Relaxed structures from a DFT study of interstitial La at the Lomer edge dislocation in Si (Fd-3m)

They can include metastable forms and reference structures, such as a clean host or a free molecule. Learned potentials proposed many of the starting structures, and made any amorphous part.

The defect in the dipole's cell (LaSi560, charge +2, net moment 1 μB), relaxed in r2SCAN:
561
Lattice="19.118 -19.3038 -1.9265 19.1181 19.3038 1.9234 0 0 15.3992" pbc="T T T"
Si 33.21 -4.926 -0.082
Si 19.499 -16.902 0.02
Si 21.459 -15.644 0.01
Si 17.819 -15.353 0.003
Si 23.515 -11.681 -0.001
Si 12.178 -11.56 0.001
Si 15.932 -11.627 0
Si 19.702 -11.63 0.001
Si 25.485 -10.352 -0.003
Si 10.232 -10.3 0.002
Si 14.075 -10.26 0.001
Si 17.818 -10.262 0.001
Si 21.615 -10.265 -0.001
Si 8.257 -6.464 0.004
Si 12.102 -6.45 0.002
Si 15.819 -6.28 0.001
Si 19.529 -6.164 -0.001
Si 31.177 -6.175 -0.04
Si 23.395 -6.148 -0.004
Si 27.306 -6.095 -0.017
Si 10.174 -5.224 0.002
Si 6.466 -5.011 0.005
Si 13.885 -5.001 0.002
Si 17.574 -4.791 0
Si 21.396 -4.786 -0.001
Si 25.283 -4.742 -0.008
Si 29.247 -4.672 -0.036
Si 8.975 -1.234 0.001
Si 11.361 -1.229 0.002
Si 14.98 -0.755 0
Si 5.35 -0.739 0.004
Si 18.865 -0.699 0
Si 22.749 -0.664 -0.001
Si 1.384 -0.603 0.003
Si 26.702 -0.571 -0.006
La 33.182 0.449 1.742
Si 18.934 -18.176 1.924
Si 23.492 -13.047 1.946
Si 15.883 -12.923 1.935
Si 10.21 -9.013 1.925
Si 14.057 -8.978 1.927
Si 29.289 -8.989 1.922
Si 17.795 -8.937 1.93
Si 21.579 -8.896 1.93
Si 25.453 -8.934 1.926
Si 8.269 -7.747 1.925
Si 12.126 -7.726 1.925
Si 15.897 -7.589 1.927
Si 19.64 -7.522 1.927
Si 23.494 -7.535 1.926
Si 27.371 -7.515 1.924
Si 10.155 -3.977 1.925
Si 6.526 -3.699 1.927
Si 13.781 -3.7 1.926
Si 33.171 -3.679 1.905
Si 17.38 -3.439 1.924
Si 21.209 -3.421 1.924
Si 25.135 -3.356 1.923
Si 29.128 -3.292 1.939
Si 8.461 -2.462 1.925
Si 11.849 -2.465 1.926
Si 35.063 -2.261 1.915
Si 31.287 -2.221 1.918
Si 4.909 -2.076 1.926
Si 15.39 -2.086 1.925
Si 19.197 -2.041 1.924
Si 23.055 -2.019 1.924
Si 27.023 -1.932 1.924
Si 7.964 1.895 1.926
Si 12.469 1.892 1.925
Si 16.481 2.02 1.924
Si 4.004 2.063 1.927
Si 20.356 2.054 1.924
Si 24.171 2.09 1.925
Si 27.725 2.445 1.946
Si 31.092 2.432 1.92
Si 35.234 2.439 1.93
Si 10.218 3.095 1.926
Si 14.372 3.33 1.925
Si 6.098 3.36 1.927
Si 18.331 3.428 1.925
Si 22.175 3.454 1.925
Si 33.156 3.636 1.92
Si 25.786 3.702 1.935
Si 29.409 3.978 1.924
Si 12.142 7.447 1.922
Si 8.269 7.462 1.923
Si 16.059 7.544 1.923
Si 19.907 7.553 1.925
Si 23.64 7.624 1.926
Si 27.422 7.737 1.925
Si 10.199 8.881 1.92
Si 14.067 8.891 1.921
Si 17.972 8.936 1.924
Si 21.741 8.987 1.926
Si 25.486 9.005 1.926
Si 23.643 13.025 1.933
Si 16.067 13.079 1.911
Si 19.915 13.149 1.943
Si 18.012 14.528 1.945
Si 21.87 14.523 1.938
Si 21.516 -14.357 1.971
Si 17.753 -14.245 2.037
Si 19.684 -12.927 1.97
Si 12.178 -11.574 3.841
Si 10.234 -10.309 3.843
Si 12.1 -6.45 3.848
Si 10.172 -5.224 3.848
Si 6.468 -5.015 3.847
Si 13.883 -5.001 3.849
Si 17.572 -4.789 3.85
Si 8.973 -1.234 3.85
Si 11.36 -1.228 3.849
Si 14.981 -0.755 3.849
Si 5.345 -0.74 3.849
Si 18.868 -0.698 3.849
Si 22.757 -0.665 3.849
Si 1.376 -0.603 3.848
Si 12.844 0.543 3.849
Si 7.515 0.555 3.849
Si 3.544 0.722 3.847
Si 16.8 0.669 3.849
Si 20.69 0.711 3.849
Si 28.242 1.176 3.85
Si 10.216 4.554 3.85
Si 14.245 4.723 3.849
Si 18.149 4.796 3.849
Si 21.975 4.81 3.849
Si 25.663 5.015 3.849
Si 33.133 4.989 3.837
Si 12.178 6.007 3.849
Si 16.139 6.146 3.849
Si 20.014 6.185 3.848
Si 23.725 6.306 3.848
Si 31.327 6.443 3.833
Si 27.457 6.45 3.845
Si 14.047 10.317 3.847
Si 17.955 10.328 3.848
Si 21.72 10.332 3.848
Si 25.462 10.299 3.848
Si 12.095 11.733 3.846
Si 16.017 11.689 3.846
Si 19.857 11.749 3.848
Si 23.608 11.692 3.848
Si 21.987 15.918 3.85
Si 20.137 17.347 3.849
Si 19.354 -17.062 3.934
Si 21.345 -15.74 3.889
Si 23.517 -11.673 3.873
Si 15.914 -11.623 3.866
Si 19.707 -11.611 3.896
Si 14.063 -10.255 3.856
Si 17.808 -10.264 3.859
Si 21.621 -10.253 3.872
Si 25.489 -10.348 3.862
Si 8.26 -6.47 3.851
Si 15.817 -6.278 3.85
Si 19.527 -6.161 3.852
Si 31.179 -6.177 3.878
Si 23.396 -6.143 3.851
Si 27.301 -6.101 3.868
Si 33.209 -4.92 3.906
Si 21.395 -4.784 3.851
Si 25.284 -4.74 3.853
Si 29.239 -4.688 3.884
Si 31.868 -0.993 3.933
Si 34.558 -1.035 3.924
Si 26.714 -0.569 3.851
Si 24.58 0.758 3.851
Si 30.678 1.099 3.882
Si 35.615 1.082 3.885
Si 6.207 4.756 3.855
Si 29.4 5.219 3.858
Si 8.263 6.025 3.852
Si 18.087 15.962 3.861
Si 17.586 -15.617 3.962
Si 33.077 3.642 5.728
Si 18.865 -18.551 5.752
Si 21.465 -14.409 5.814
Si 23.456 -13.082 5.791
Si 19.632 -12.984 5.812
Si 15.853 -12.94 5.787
Si 10.215 -9.03 5.776
Si 14.045 -8.971 5.778
Si 29.288 -8.998 5.788
Si 17.785 -8.933 5.782
Si 21.586 -8.874 5.784
Si 25.456 -8.929 5.787
Si 8.275 -7.757 5.773
Si 12.117 -7.722 5.774
Si 15.889 -7.585 5.777
Si 19.635 -7.519 5.779
Si 23.502 -7.522 5.781
Si 27.373 -7.52 5.793
Si 10.168 -3.98 5.773
Si 6.548 -3.71 5.771
Si 13.789 -3.7 5.773
Si 17.385 -3.436 5.774
Si 21.217 -3.417 5.774
Si 25.156 -3.344 5.777
Si 29.213 -3.227 5.814
Si 8.476 -2.466 5.774
Si 11.859 -2.466 5.771
Si 4.939 -2.086 5.769
Si 15.395 -2.085 5.774
Si 19.202 -2.039 5.774
Si 23.066 -2.014 5.776
Si 27.05 -1.916 5.787
Si 7.951 1.893 5.774
Si 12.464 1.89 5.774
Si 3.972 2.048 5.78
Si 16.478 2.019 5.774
Si 20.351 2.054 5.773
Si 24.163 2.094 5.773
Si 34.862 2.2 5.835
Si 27.721 2.448 5.756
Si 31.137 2.407 5.775
Si 10.21 3.095 5.773
Si 14.368 3.329 5.774
Si 6.074 3.353 5.775
Si 18.327 3.428 5.773
Si 22.168 3.456 5.773
Si 25.782 3.699 5.762
Si 29.436 3.938 5.76
Si 12.142 7.447 5.775
Si 8.268 7.462 5.779
Si 16.059 7.544 5.774
Si 19.906 7.552 5.772
Si 23.639 7.623 5.771
Si 27.419 7.736 5.769
Si 10.199 8.881 5.779
Si 14.067 8.891 5.774
Si 17.972 8.935 5.772
Si 21.74 8.987 5.77
Si 25.485 9.004 5.769
Si 23.646 13.021 5.766
Si 16.064 13.078 5.78
Si 19.922 13.14 5.759
Si 18.019 14.512 5.753
Si 21.872 14.519 5.76
Si 17.685 -14.32 5.864
Si 33.305 -3.562 5.874
Si 35.288 -2.153 5.866
Si 31.426 -2.106 5.924
Si 19.213 -17.217 7.698
Si 17.441 -15.774 7.703
Si 21.247 -15.828 7.698
Si 23.51 -11.678 7.697
Si 12.18 -11.597 7.704
Si 15.892 -11.624 7.705
Si 19.699 -11.609 7.701
Si 25.481 -10.361 7.698
Si 10.238 -10.322 7.702
Si 14.048 -10.253 7.701
Si 17.795 -10.271 7.702
Si 21.616 -10.254 7.7
Si 8.268 -6.476 7.697
Si 12.102 -6.45 7.699
Si 15.818 -6.274 7.7
Si 19.531 -6.155 7.7
Si 31.214 -6.151 7.729
Si 23.409 -6.13 7.701
Si 27.327 -6.078 7.715
Si 10.177 -5.224 7.699
Si 6.479 -5.02 7.695
Si 13.884 -4.999 7.699
Si 17.575 -4.786 7.7
Si 21.402 -4.78 7.7
Si 25.3 -4.729 7.704
Si 29.278 -4.654 7.733
Si 8.992 -1.24 7.699
Si 11.374 -1.235 7.699
Si 5.397 -0.762 7.697
Si 14.982 -0.755 7.699
Si 1.527 -0.692 7.696
Si 18.865 -0.698 7.699
Si 22.747 -0.66 7.7
Si 35.89 -0.691 7.685
Si 31.985 -0.576 7.695
Si 26.695 -0.55 7.704
Si 7.537 0.547 7.698
Si 12.846 0.543 7.699
Si 3.601 0.684 7.696
Si 16.799 0.67 7.699
Si 20.684 0.713 7.699
Si 24.564 0.764 7.701
Si 34.161 0.797 7.685
Si 28.167 1.232 7.701
Si 30.548 1.221 7.709
Si 10.208 4.55 7.699
Si 6.189 4.745 7.703
Si 14.242 4.721 7.699
Si 18.146 4.796 7.697
Si 21.97 4.811 7.697
Si 25.661 5.009 7.689
Si 33.101 4.984 7.668
Si 29.381 5.208 7.684
Si 8.25 6.014 7.699
Si 12.174 6.002 7.698
Si 16.137 6.144 7.697
Si 20.011 6.185 7.696
Si 23.724 6.303 7.693
Si 27.451 6.449 7.69
Si 31.306 6.438 7.682
Si 14.054 10.313 7.704
Si 17.965 10.322 7.698
Si 21.721 10.333 7.69
Si 25.464 10.294 7.695
Si 12.095 11.717 7.727
Si 16.03 11.681 7.705
Si 23.611 11.692 7.69
Si 19.861 11.754 7.686
Si 18.172 15.911 7.65
Si 22.039 15.887 7.679
Si 20.208 17.305 7.679
Si 33.268 -4.904 7.775
Si 17.684 -14.32 9.543
Si 18.873 -18.547 9.644
Si 21.47 -14.404 9.579
Si 23.458 -13.08 9.603
Si 19.631 -12.984 9.589
Si 15.848 -12.947 9.62
Si 10.213 -9.027 9.625
Si 14.045 -8.971 9.624
Si 29.283 -9.008 9.62
Si 17.786 -8.931 9.621
Si 21.585 -8.875 9.616
Si 25.451 -8.938 9.617
Si 8.274 -7.754 9.625
Si 12.117 -7.722 9.626
Si 15.889 -7.584 9.624
Si 19.636 -7.519 9.622
Si 23.501 -7.524 9.62
Si 27.367 -7.532 9.616
Si 10.183 -3.983 9.626
Si 6.574 -3.72 9.624
Si 13.798 -3.702 9.625
Si 17.39 -3.436 9.625
Si 21.225 -3.415 9.624
Si 33.443 -3.412 9.619
Si 25.175 -3.334 9.625
Si 29.305 -3.15 9.622
Si 8.493 -2.47 9.625
Si 11.87 -2.467 9.625
Si 4.975 -2.095 9.625
Si 15.401 -2.085 9.624
Si 35.556 -2.051 9.616
Si 19.207 -2.038 9.625
Si 23.074 -2.011 9.624
Si 27.077 -1.904 9.624
Si 31.586 -1.932 9.62
Si 7.94 1.891 9.624
Si 12.46 1.889 9.624
Si 3.945 2.034 9.624
Si 16.473 2.019 9.624
Si 20.339 2.055 9.624
Si 24.14 2.099 9.624
Si 34.574 2.125 9.634
Si 27.666 2.473 9.625
Si 31.06 2.465 9.627
Si 10.203 3.093 9.624
Si 6.053 3.345 9.623
Si 14.363 3.328 9.624
Si 18.32 3.429 9.624
Si 22.152 3.458 9.624
Si 25.741 3.719 9.625
Si 32.971 3.728 9.629
Si 29.365 3.976 9.624
Si 8.26 7.449 9.625
Si 12.142 7.44 9.624
Si 16.063 7.539 9.623
Si 19.912 7.549 9.621
Si 23.64 7.623 9.619
Si 27.421 7.726 9.624
Si 10.191 8.861 9.627
Si 14.071 8.881 9.624
Si 17.98 8.929 9.621
Si 21.741 8.991 9.619
Si 25.488 9.003 9.623
Si 23.659 13.013 9.614
Si 16.103 13.075 9.634
Si 19.943 13.131 9.604
Si 18.058 14.515 9.6
Si 21.894 14.513 9.609
Si 17.59 -15.62 11.443
Si 19.377 -17.046 11.451
Si 21.359 -15.731 11.502
Si 23.511 -11.682 11.527
Si 15.913 -11.622 11.535
Si 19.704 -11.613 11.506
Si 25.482 -10.36 11.536
Si 14.061 -10.255 11.546
Si 17.807 -10.264 11.542
Si 21.618 -10.256 11.528
Si 19.531 -6.16 11.548
Si 31.214 -6.15 11.51
Si 23.404 -6.139 11.546
Si 27.318 -6.091 11.523
Si 33.268 -4.894 11.473
Si 17.576 -4.789 11.549
Si 21.401 -4.783 11.548
Si 25.296 -4.736 11.542
Si 29.265 -4.673 11.5
Si 8.992 -1.239 11.55
Si 14.982 -0.755 11.549
Si 18.864 -0.698 11.55
Si 22.746 -0.66 11.549
Si 35.902 -0.69 11.542
Si 31.978 -0.58 11.547
Si 26.691 -0.549 11.543
Si 12.847 0.543 11.55
Si 16.799 0.67 11.549
Si 20.682 0.714 11.549
Si 24.561 0.765 11.547
Si 30.545 1.219 11.542
Si 10.208 4.547 11.549
Si 6.187 4.742 11.545
Si 14.243 4.72 11.549
Si 18.147 4.796 11.549
Si 21.969 4.812 11.55
Si 8.248 6.008 11.547
Si 12.174 5.998 11.549
Si 16.138 6.142 11.549
Si 20.012 6.186 11.549
Si 14.061 10.31 11.546
Si 17.977 10.313 11.548
Si 21.724 10.335 11.545
Si 25.462 10.298 11.548
Si 12.092 11.701 11.547
Si 16.048 11.668 11.547
Si 23.61 11.698 11.548
Si 19.864 11.758 11.543
Si 18.28 15.856 11.545
Si 22.098 15.856 11.548
Si 20.287 17.264 11.547
Si 12.175 -11.572 11.561
Si 10.231 -10.305 11.559
Si 8.268 -6.472 11.551
Si 12.105 -6.451 11.552
Si 15.82 -6.277 11.55
Si 10.18 -5.225 11.553
Si 6.479 -5.018 11.553
Si 13.887 -5 11.552
Si 11.375 -1.236 11.551
Si 5.399 -0.762 11.552
Si 1.532 -0.692 11.551
Si 7.538 0.548 11.552
Si 3.604 0.685 11.553
Si 34.162 0.787 11.58
Si 28.163 1.233 11.551
Si 25.65 5.022 11.553
Si 33.098 4.97 11.599
Si 29.378 5.209 11.564
Si 23.715 6.314 11.552
Si 31.307 6.433 11.572
Si 27.448 6.452 11.559
Si 35.333 -2.168 13.347
Si 31.393 -2.122 13.296
Si 21.51 -14.366 13.437
Si 17.754 -14.248 13.367
Si 19.683 -12.929 13.432
Si 33.31 -3.54 13.37
Si 29.203 -3.243 13.406
Si 34.878 2.181 13.436
Si 19.002 -18.13 13.482
Si 23.487 -13.055 13.456
Si 15.884 -12.923 13.464
Si 10.209 -9.011 13.478
Si 14.056 -8.977 13.474
Si 29.286 -8.999 13.455
Si 17.795 -8.937 13.471
Si 21.578 -8.897 13.467
Si 25.451 -8.938 13.463
Si 8.268 -7.745 13.479
Si 12.125 -7.725 13.477
Si 15.897 -7.588 13.474
Si 19.64 -7.522 13.471
Si 23.494 -7.536 13.468
Si 27.37 -7.522 13.455
Si 10.169 -3.98 13.477
Si 6.55 -3.709 13.478
Si 13.79 -3.701 13.477
Si 17.386 -3.438 13.474
Si 21.216 -3.419 13.473
Si 25.154 -3.346 13.469
Si 8.477 -2.466 13.475
Si 11.861 -2.466 13.479
Si 4.943 -2.085 13.481
Si 15.396 -2.086 13.475
Si 19.202 -2.04 13.474
Si 23.064 -2.016 13.471
Si 27.049 -1.919 13.456
Si 7.953 1.893 13.476
Si 12.465 1.89 13.475
Si 3.977 2.047 13.47
Si 16.477 2.019 13.474
Si 20.348 2.055 13.474
Si 24.158 2.096 13.475
Si 31.121 2.389 13.489
Si 27.696 2.471 13.48
Si 10.211 3.093 13.476
Si 14.368 3.328 13.475
Si 6.076 3.351 13.474
Si 18.326 3.429 13.474
Si 22.164 3.457 13.475
Si 33.077 3.615 13.54
Si 25.763 3.716 13.478
Si 29.433 3.937 13.486
Si 8.261 7.449 13.469
Si 12.143 7.441 13.471
Si 16.063 7.541 13.473
Si 19.912 7.55 13.476
Si 23.637 7.629 13.479
Si 27.415 7.74 13.479
Si 10.191 8.862 13.468
Si 14.071 8.883 13.47
Si 17.98 8.929 13.475
Si 21.737 8.998 13.478
Si 25.481 9.012 13.479
Si 23.659 13.014 13.482
Si 16.101 13.077 13.459
Si 19.95 13.122 13.482
Si 18.068 14.498 13.482
Si 21.895 14.514 13.487
Si 31.652 -1.006 15.287
Si 34.742 -1.049 15.285
Si 12.844 0.543 15.4
Si 7.518 0.555 15.402
Si 3.549 0.72 15.405
Si 16.799 0.669 15.399
Si 20.686 0.711 15.398
Si 24.572 0.756 15.396
Si 30.554 1.08 15.362
Si 35.727 1.071 15.363
Si 28.164 1.222 15.407
Si 10.216 4.551 15.399
Si 14.246 4.722 15.399
Si 6.204 4.751 15.396
Si 18.15 4.796 15.399
Si 21.976 4.81 15.401
Si 25.667 5.011 15.408
Si 33.132 4.993 15.41
Si 29.398 5.218 15.388
Si 8.26 6.018 15.399
Si 12.178 6.003 15.398
Si 16.141 6.144 15.399
Si 20.016 6.184 15.401
Si 23.728 6.306 15.403
Si 31.324 6.444 15.413
Si 27.457 6.452 15.403
Si 14.053 10.315 15.391
Si 17.965 10.322 15.397
Si 21.718 10.338 15.409
Si 25.46 10.302 15.405
Si 12.092 11.717 15.366
Si 16.031 11.681 15.386
Si 23.607 11.698 15.409
Si 19.856 11.759 15.413
Si 18.193 15.891 15.42
Si 22.042 15.89 15.418
Si 20.212 17.307 15.414
